Relaxed structures from a DFT study of a 5-layer stack of MoS2 in AbA BcB CaC BcB CaC stacking; sites lettered from the bottom, anions in capitals

They can include metastable forms, forms that only their symmetry keeps from distorting, and reference structures, such as a clean host or a free molecule. Many lattices were held, and may come from another functional.

A free-standing sheet (5 Mo and 10 S atoms), relaxed in r2SCAN+rVV10:
15
Lattice="2.7463 -1.5856 0 2.7463 1.5856 0 0 0 43" pbc="T T F"
S 0 0 7.513
Mo 1.831 0 9.071
S 0 0 10.63
S 1.831 0 13.732
Mo 3.662 0 15.29
S 1.831 0 16.848
S 3.662 0 19.941
Mo 0 0 21.499
S 3.662 0 23.058
S 1.831 0 26.151
Mo 3.662 0 27.71
S 1.831 0 29.268
S 3.662 0 32.371
Mo 0 0 33.929
S 3.662 0 35.488

A free-standing sheet (5 Mo and 10 S atoms), relaxed in rev-vdW-DF2:
15
Lattice="2.7394 -1.5816 0 2.7394 1.5816 0 0 0 43" pbc="T T F"
S 0 0 7.605
Mo 1.826 0 9.176
S 0 0 10.748
S 1.826 0 13.766
Mo 3.653 0 15.337
S 1.826 0 16.91
S 3.653 0 19.928
Mo 0 0 21.499
S 3.653 0 23.071
S 1.826 0 26.09
Mo 3.653 0 27.662
S 1.826 0 29.234
S 3.653 0 32.254
Mo 0 0 33.825
S 3.653 0 35.396

A free-standing sheet (5 Mo and 10 S atoms), relaxed in optB86b-vdW:
15
Lattice="2.7376 -1.5805 0 2.7376 1.5805 0 0 0 43" pbc="T T F"
S 0 0 7.573
Mo 1.825 0 9.144
S 0 0 10.717
S 1.825 0 13.75
Mo 3.65 0 15.322
S 1.825 0 16.895
S 3.65 0 19.927
Mo 0 0 21.499
S 3.65 0 23.071
S 1.825 0 26.105
Mo 3.65 0 27.677
S 1.825 0 29.25
S 3.65 0 32.285
Mo 0 0 33.857
S 3.65 0 35.429

A free-standing sheet (5 Mo and 10 S atoms), relaxed in LDA:
15
Lattice="2.7023 -1.5602 0 2.7023 1.5602 0 0 0 43" pbc="T T F"
S 0 0 7.921
Mo 1.802 0 9.477
S 0 0 11.037
S 1.802 0 13.926
Mo 3.603 0 15.483
S 1.802 0 17.043
S 3.603 0 19.941
Mo 0 0 21.499
S 3.603 0 23.057
S 1.802 0 25.957
Mo 3.603 0 27.515
S 1.802 0 29.074
S 3.603 0 31.966
Mo 0 0 33.523
S 3.603 0 35.081
